Relaxed surfaces of Ca2Ag12Al5 (R-3m)

Miller indices refer to the conventional cell with roughly a = 9.4 Å, c = 14.2 Å. A slab's termination, or an adsorbate's site, needn't be the most stable one. Unless it was free, the lattice is the bulk crystal's, which may come from another functional.

A (0001) slab (24 Ag, 10 Al and 4 Ca atoms), relaxed in r2SCAN with the first 20 atoms held:
38
Lattice="9.3744 0 0 -4.6872 8.1185 0 0 0 23.1735" pbc="T T F"
Ag 3.289 0.29 6.431
Ag 6.086 0.29 6.431
Ag 1.895 2.703 6.431
Ag 7.479 2.703 6.431
Ag 3.294 5.126 6.431
Ag 6.08 5.126 6.431
Ca 0 5.412 6.483
Ca 0 0 6.838
Al 4.687 2.706 7.177
Ag 0 2.827 8.51
Ag -2.239 6.705 8.51
Ag 2.239 6.705 8.51
Al 4.687 0 8.74
Al -2.344 4.059 8.74
Al 2.344 4.059 8.74
Ag 2.448 1.413 8.97
Ag 6.927 1.413 8.97
Ag 4.687 5.292 8.97
Al 0 5.412 9.745
Ca 0 0 10.928
Ag -1.407 2.951 11.062
Ag 1.407 2.951 11.062
Ag -2.835 5.424 11.062
Ag 2.835 5.424 11.062
Ag -1.428 7.861 11.062
Ag 1.428 7.861 11.062
Ca 4.687 2.706 11.165
Al 0 5.412 12.55
Ag 2.211 1.277 13.27
Ag 7.163 1.277 13.27
Ag 4.687 5.565 13.27
Al 0 2.644 13.427
Al -2.397 6.796 13.427
Al 2.397 6.796 13.427
Ag -2.214 4.134 13.521
Ag 2.214 4.134 13.521
Ag 0 7.969 13.521
Al 0 0 14.201

A (0001) slab with S added as an adsorbate (24 Ag, 10 Al, 4 Ca and 1 S atoms), relaxed in r2SCAN with the first 20 atoms held:
39
Lattice="9.3744 0 0 -4.6872 8.1185 0 0 0 23.1735" pbc="T T F"
Al 0 0 6.476
Ag -2.214 4.134 7.128
Ag 2.214 4.134 7.128
Ag 0 7.969 7.128
Al 0 2.645 7.235
Al -2.397 6.796 7.235
Al 2.397 6.796 7.235
Ag 2.214 1.278 7.414
Ag 7.161 1.278 7.414
Ag 4.687 5.562 7.414
Al 0 5.412 8.105
Ca 4.687 2.706 9.454
Ag -1.401 2.985 9.6
Ag 1.401 2.985 9.6
Ag -2.802 5.412 9.6
Ag 2.802 5.412 9.6
Ag -1.401 7.839 9.6
Ag 1.401 7.839 9.6
Ca 0 0 9.745
Al 0 5.412 10.928
Ag 2.411 1.395 11.723
Ag 6.957 1.404 11.731
Ag 4.692 5.278 11.669
Al 4.702 0.051 11.866
Al 2.394 4.053 11.923
Al 7.015 4.055 11.921
Ag 2.255 6.712 12.021
Ag 0.01 2.827 12.084
Ag -2.208 6.705 12.211
Al 4.718 2.689 13.271
Ca 0.143 0.286 14.091
Ag 3.488 0.31 14.2
Ag 5.922 5.18 14.2
Ag 7.198 2.675 14.263
Ag 2.258 2.853 14.27
Ca -0.071 5.195 14.312
Ag 3.183 5.566 14.301
Ag 1.566 8.088 14.273
S 0.042 2.678 15.463

A (0001) slab with S added as an adsorbate (24 Ag, 10 Al, 4 Ca and 1 S atoms), relaxed in r2SCAN with the first 20 atoms held:
39
Lattice="9.3744 0 0 -4.6872 8.1185 0 0 0 23.1735" pbc="T T F"
Ag 3.289 0.29 6.431
Ag 6.086 0.29 6.431
Ag 1.895 2.703 6.431
Ag 7.479 2.703 6.431
Ag 3.294 5.126 6.431
Ag 6.08 5.126 6.431
Ca 0 5.412 6.483
Ca 0 0 6.838
Al 4.687 2.706 7.177
Ag 0 2.827 8.51
Ag -2.239 6.705 8.51
Ag 2.239 6.705 8.51
Al 4.687 0 8.74
Al -2.344 4.059 8.74
Al 2.344 4.059 8.74
Ag 2.448 1.413 8.97
Ag 6.927 1.413 8.97
Ag 4.687 5.292 8.97
Al 0 5.412 9.745
Ca 0 0 10.928
Ca 4.687 2.706 11.07
Ag -1.397 2.961 11.056
Ag 1.397 2.961 11.056
Ag -2.822 5.428 11.056
Ag 2.822 5.428 11.056
Ag -1.424 7.848 11.056
Ag 1.424 7.848 11.056
Al 0 5.412 12.543
Ag 2.22 1.282 13.366
Ag 7.155 1.282 13.366
Al 0 2.643 13.393
Ag 4.687 5.555 13.366
Al -2.399 6.797 13.393
Al 2.399 6.797 13.393
Ag -2.238 4.12 13.542
Ag 2.238 4.12 13.542
Ag 0 7.996 13.542
S 4.687 2.706 13.786
Al 0 0 14.253

A (0001) slab (24 Ag, 10 Al and 4 Ca atoms), relaxed in r2SCAN with the first 20 atoms held:
38
Lattice="9.3744 0 0 -4.6872 8.1185 0 0 0 23.1735" pbc="T T F"
Al 0 0 6.476
Ag -2.214 4.134 7.128
Ag 2.214 4.134 7.128
Ag 0 7.969 7.128
Al 0 2.645 7.235
Al -2.397 6.796 7.235
Al 2.397 6.796 7.235
Ag 2.214 1.278 7.414
Ag 7.161 1.278 7.414
Ag 4.687 5.562 7.414
Al 0 5.412 8.105
Ca 4.687 2.706 9.454
Ag -1.401 2.985 9.6
Ag 1.401 2.985 9.6
Ag -2.802 5.412 9.6
Ag 2.802 5.412 9.6
Ag -1.401 7.839 9.6
Ag 1.401 7.839 9.6
Ca 0 0 9.745
Al 0 5.412 10.928
Ag 2.413 1.393 11.683
Ag 6.962 1.393 11.683
Ag 4.688 5.332 11.683
Al 4.688 0.035 11.895
Al 2.375 4.042 11.895
Al 7.001 4.042 11.896
Ag 0.001 2.826 12.146
Ag -2.239 6.705 12.146
Ag 2.24 6.705 12.144
Al 4.688 2.707 13.439
Ca 0.002 0 13.742
Ca 0 5.411 14.142
Ag 3.297 0.302 14.207
Ag 6.081 0.298 14.208
Ag 1.911 2.705 14.207
Ag 7.465 2.702 14.207
Ag 3.3 5.118 14.207
Ag 6.074 5.113 14.207
